Relaxed structures: P-3m1 Mg3Sb2(0001) on F-43m InSb(111)B

4 cells of Mg3Sb2(0001) on 4 of InSb(111)B, with [2-1-10] along [10-1]; the film is strained by +1.2% and +1.2% in the plane and −0.7% along its normal. The learned potential PET-MAD placed the film on the substrate, for up to three pairs of terminations. DFT then relaxed up to 6 Å on each side of the interface, with the rest of the substrate held and the rest of the film rigid, and the same atoms of each slab alone.

The interface (24 In, 48 Mg and 56 Sb atoms), relaxed in r2SCAN+rVV10:
128
Lattice="9.2313 0 0 4.6157 7.9946 0 0 0 64" pbc="T T F"
Sb 6.93 1.707 7.624
In 11.543 4.199 7.589
Sb 4.948 5.13 7.622
Sb 8.914 5.137 7.619
In 9.426 7.881 7.589
In 13.656 7.874 7.586
Sb 2.312 1.319 7.663
In 2.308 1.333 10.526
In 6.924 1.344 10.473
In 4.626 5.324 10.47
In 9.221 5.323 10.47
Sb 4.616 2.665 11.456
Sb 9.231 2.665 11.456
Sb 6.923 6.662 11.456
Sb 11.539 6.662 11.456
In 4.616 2.665 14.283
In 9.231 2.665 14.283
In 6.923 6.662 14.283
In 11.539 6.662 14.283
Sb 0 0 15.225
Sb 4.616 0 15.225
Sb 2.308 3.997 15.225
Sb 6.923 3.997 15.225
In 0 0 18.051
In 4.616 0 18.051
In 2.308 3.997 18.051
In 6.923 3.997 18.051
Sb 2.308 1.332 18.993
Sb 6.923 1.332 18.993
Sb 4.616 5.33 18.993
Sb 9.231 5.33 18.993
In 2.308 1.332 21.82
In 6.923 1.332 21.82
In 4.616 5.33 21.82
In 9.231 5.33 21.82
Sb 9.238 2.665 22.742
Sb 4.604 2.655 22.761
Sb 6.928 6.672 22.753
Sb 11.532 6.657 22.761
In 4.523 2.6 25.591
In 9.329 2.635 25.564
In 11.519 6.641 25.585
In 6.951 6.788 25.581
Sb 6.923 4.014 26.199
Sb 13.819 7.991 26.524
Sb 11.541 4.005 26.65
Sb 9.264 7.981 26.679
In 6.67 3.884 28.923
Mg 13.668 7.948 29.265
Mg 11.392 3.903 29.455
Mg 9.225 7.874 29.5
Sb 4.505 5.268 30.366
Sb 2.231 1.142 30.5
Sb 6.856 1.404 30.492
Sb 8.964 5.162 30.48
Mg 9.261 2.529 31.49
Mg 6.423 3.862 31.855
Mg 5.513 7.125 32.209
Mg 10.102 5.867 32.929
Mg 3.222 1.87 32.975
Sb 12.363 7.144 34.219
Sb 10.046 3.156 34.281
Sb 7.724 7.133 34.259
Sb 5.395 3.133 34.365
Mg 0.815 0.493 35.263
Mg 5.43 0.493 35.263
Mg 3.122 4.49 35.263
Mg 7.738 4.49 35.263
Mg 5.43 3.158 37.193
Mg 10.046 3.158 37.193
Mg 7.738 7.155 37.193
Mg 12.354 7.155 37.193
Sb 0.814 0.492 38.177
Sb 5.43 0.492 38.177
Sb 3.122 4.49 38.177
Sb 7.738 4.49 38.177
Mg 3.122 1.825 39.807
Mg 7.738 1.825 39.807
Mg 5.43 5.822 39.807
Mg 10.046 5.822 39.807
Sb 5.43 3.158 41.435
Sb 10.046 3.158 41.435
Sb 7.738 7.155 41.435
Sb 12.354 7.155 41.435
Mg 0.815 0.493 42.419
Mg 5.43 0.493 42.419
Mg 3.122 4.49 42.419
Mg 7.738 4.49 42.419
Mg 5.43 3.158 44.349
Mg 10.046 3.158 44.349
Mg 7.738 7.155 44.349
Mg 12.354 7.155 44.349
Sb 0.814 0.492 45.332
Sb 5.43 0.492 45.332
Sb 3.122 4.49 45.332
Sb 7.738 4.49 45.332
Mg 3.122 1.825 46.962
Mg 7.738 1.825 46.962
Mg 5.43 5.822 46.962
Mg 10.046 5.822 46.962
Sb 5.43 3.158 48.591
Sb 10.046 3.158 48.591
Sb 7.738 7.155 48.591
Sb 12.354 7.155 48.591
Mg 0.815 0.493 49.574
Mg 5.43 0.493 49.574
Mg 3.122 4.49 49.574
Mg 7.738 4.49 49.574
Mg 5.43 3.158 51.504
Mg 10.046 3.158 51.504
Mg 7.738 7.155 51.504
Mg 12.354 7.155 51.504
Sb 0.815 0.494 52.487
Sb 5.431 0.494 52.487
Sb 3.123 4.491 52.487
Sb 7.739 4.491 52.487
Mg 3.132 1.821 54.056
Mg 7.747 1.821 54.056
Mg 5.44 5.818 54.056
Mg 10.055 5.818 54.056
Sb 5.43 3.151 55.791
Sb 10.045 3.151 55.791
Sb 7.737 7.149 55.791
Sb 12.353 7.149 55.791
Mg 0.813 0.487 56.445
Mg 5.429 0.487 56.445
Mg 3.121 4.484 56.445
Mg 7.737 4.484 56.445

The strained slab of P-3m1 Mg3Sb2(0001) alone (48 Mg and 32 Sb atoms), relaxed in r2SCAN+rVV10:
80
Lattice="9.2313 0 0 4.6157 7.9946 0 0 0 40.32" pbc="T T F"
Sb 7.815 1.846 6.706
Mg 0.798 0.329 6.791
Mg 7.584 4.519 6.781
Mg 3.086 4.48 7.092
Mg 5.564 0.564 7.507
Sb 3.036 1.774 7.518
Sb 5.359 5.769 7.467
Sb 9.939 5.767 7.518
Mg 9.724 2.966 8.444
Mg 3.197 1.849 10.242
Mg 5.357 5.779 10.155
Mg 10.102 5.872 10.242
Sb 10.023 3.143 11.457
Sb 5.423 3.153 11.511
Sb 7.712 7.14 11.47
Sb 12.346 7.151 11.507
Mg 0.795 0.482 12.478
Mg 5.411 0.482 12.478
Mg 3.103 4.479 12.478
Mg 7.719 4.479 12.478
Mg 5.411 3.146 14.408
Mg 10.027 3.146 14.408
Mg 7.719 7.144 14.408
Mg 12.334 7.144 14.408
Sb 0.795 0.481 15.391
Sb 5.411 0.481 15.391
Sb 3.103 4.478 15.391
Sb 7.719 4.478 15.391
Mg 3.103 1.814 17.021
Mg 7.719 1.814 17.021
Mg 5.411 5.811 17.021
Mg 10.027 5.811 17.021
Sb 5.411 3.147 18.65
Sb 10.027 3.147 18.65
Sb 7.719 7.144 18.65
Sb 12.335 7.144 18.65
Mg 0.795 0.482 19.633
Mg 5.411 0.482 19.633
Mg 3.103 4.479 19.633
Mg 7.719 4.479 19.633
Mg 5.411 3.146 21.563
Mg 10.027 3.146 21.563
Mg 7.719 7.144 21.563
Mg 12.334 7.144 21.563
Sb 0.795 0.481 22.546
Sb 5.411 0.481 22.546
Sb 3.103 4.478 22.546
Sb 7.719 4.478 22.546
Mg 3.103 1.814 24.176
Mg 7.719 1.814 24.176
Mg 5.411 5.811 24.176
Mg 10.027 5.811 24.176
Sb 5.411 3.147 25.805
Sb 10.027 3.147 25.805
Sb 7.719 7.144 25.805
Sb 12.335 7.144 25.805
Mg 0.795 0.482 26.788
Mg 5.411 0.482 26.788
Mg 3.103 4.479 26.788
Mg 7.719 4.479 26.788
Mg 5.411 3.146 28.718
Mg 10.027 3.146 28.718
Mg 7.719 7.144 28.718
Mg 12.334 7.144 28.718
Sb 0.796 0.482 29.701
Sb 5.412 0.482 29.701
Sb 3.104 4.48 29.701
Sb 7.72 4.48 29.701
Mg 3.113 1.81 31.27
Mg 7.728 1.81 31.27
Mg 5.42 5.807 31.27
Mg 10.036 5.807 31.27
Sb 5.41 3.14 33.005
Sb 10.026 3.14 33.005
Sb 7.718 7.138 33.005
Sb 12.334 7.138 33.005
Mg 0.794 0.475 33.659
Mg 5.41 0.475 33.659
Mg 3.102 4.473 33.659
Mg 7.718 4.473 33.659

The interface (24 In, 48 Mg and 56 Sb atoms), relaxed in r2SCAN+rVV10:
128
Lattice="9.2313 0 0 4.6157 7.9946 0 0 0 64" pbc="T T F"
Sb 9.258 1.176 6.869
In 1.951 1.489 8.947
In 7.332 1.479 8.953
In 4.614 5.102 9.9
Sb 4.632 2.337 10.016
In 9.226 5.605 10.021
Sb 6.776 6.866 10.281
Sb 11.684 6.864 10.278
Sb 9.252 2.9 10.448
In 4.616 2.665 13.152
In 9.231 2.665 13.152
In 6.923 6.662 13.152
In 11.539 6.662 13.152
Sb 0 0 14.094
Sb 4.616 0 14.094
Sb 2.308 3.997 14.094
Sb 6.923 3.997 14.094
In 0 0 16.92
In 4.616 0 16.92
In 2.308 3.997 16.92
In 6.923 3.997 16.92
Sb 2.308 1.332 17.863
Sb 6.923 1.332 17.863
Sb 4.616 5.33 17.863
Sb 9.231 5.33 17.863
In 2.308 1.332 20.689
In 6.923 1.332 20.689
In 4.616 5.33 20.689
In 9.231 5.33 20.689
Sb 4.616 2.665 21.631
Sb 9.231 2.665 21.631
Sb 6.923 6.662 21.631
Sb 11.539 6.662 21.631
In 4.571 2.621 24.446
In 6.912 6.728 24.446
In 9.289 2.692 24.453
In 11.553 6.638 24.505
Sb 6.907 4.015 25.283
Sb 9.228 0.04 25.433
Sb 2.335 3.978 25.523
Sb 9.231 7.976 25.465
In 6.925 4.106 28.091
In 0.649 0.263 28.228
In 3.966 0.693 28.195
In 2.141 3.15 28.321
Sb 7.05 1.3 28.836
Sb 4.322 5.25 28.836
Sb 9.135 5.812 28.899
Mg 6.863 6.941 30.442
Mg 4.599 2.647 30.517
Mg 9.51 2.522 30.574
Mg 11.578 6.633 30.872
Sb 6.99 1.356 31.79
Sb 9.258 5.207 31.764
Sb 4.758 5.377 31.789
Sb 2.51 1.329 31.908
Mg 0.189 0.141 33.332
Mg 2.489 3.936 33.324
Mg 6.988 4.024 33.348
Mg 9.246 7.936 33.343
Sb 11.637 6.737 34.945
Sb 4.732 2.737 35.005
Sb 9.32 2.761 34.973
Sb 6.995 6.717 35.006
Mg 2.399 1.404 35.969
Mg 7.015 1.404 35.969
Mg 4.707 5.401 35.969
Mg 9.323 5.401 35.969
Mg 4.707 2.736 37.899
Mg 9.322 2.736 37.899
Mg 7.015 6.734 37.899
Mg 11.63 6.734 37.899
Sb 2.399 1.404 38.882
Sb 7.014 1.404 38.882
Sb 4.707 5.401 38.882
Sb 9.322 5.401 38.882
Mg 0.091 0.071 40.512
Mg 4.707 0.071 40.512
Mg 2.399 4.069 40.512
Mg 7.015 4.069 40.512
Sb 4.707 2.736 42.141
Sb 9.323 2.736 42.141
Sb 7.015 6.733 42.141
Sb 11.63 6.733 42.141
Mg 2.399 1.404 43.124
Mg 7.015 1.404 43.124
Mg 4.707 5.401 43.124
Mg 9.323 5.401 43.124
Mg 4.707 2.736 45.054
Mg 9.322 2.736 45.054
Mg 7.015 6.734 45.054
Mg 11.63 6.734 45.054
Sb 2.399 1.404 46.038
Sb 7.014 1.404 46.038
Sb 4.707 5.401 46.038
Sb 9.322 5.401 46.038
Mg 0.091 0.071 47.667
Mg 4.707 0.071 47.667
Mg 2.399 4.069 47.667
Mg 7.015 4.069 47.667
Sb 4.707 2.736 49.296
Sb 9.323 2.736 49.296
Sb 7.015 6.733 49.296
Sb 11.63 6.733 49.296
Mg 2.399 1.404 50.279
Mg 7.015 1.404 50.279
Mg 4.707 5.401 50.279
Mg 9.323 5.401 50.279
Mg 4.707 2.736 52.209
Mg 9.322 2.736 52.209
Mg 7.015 6.734 52.209
Mg 11.63 6.734 52.209
Sb 2.4 1.403 53.192
Sb 7.015 1.403 53.192
Sb 4.708 5.4 53.192
Sb 9.323 5.4 53.192
Mg 0.101 0.075 54.761
Mg 4.716 0.075 54.761
Mg 2.408 4.073 54.761
Mg 7.024 4.073 54.761
Sb 4.706 2.742 56.496
Sb 9.322 2.742 56.496
Sb 7.014 6.74 56.496
Sb 11.63 6.74 56.496
Mg 2.398 1.41 57.15
Mg 7.013 1.41 57.15
Mg 4.706 5.407 57.15
Mg 9.321 5.407 57.15
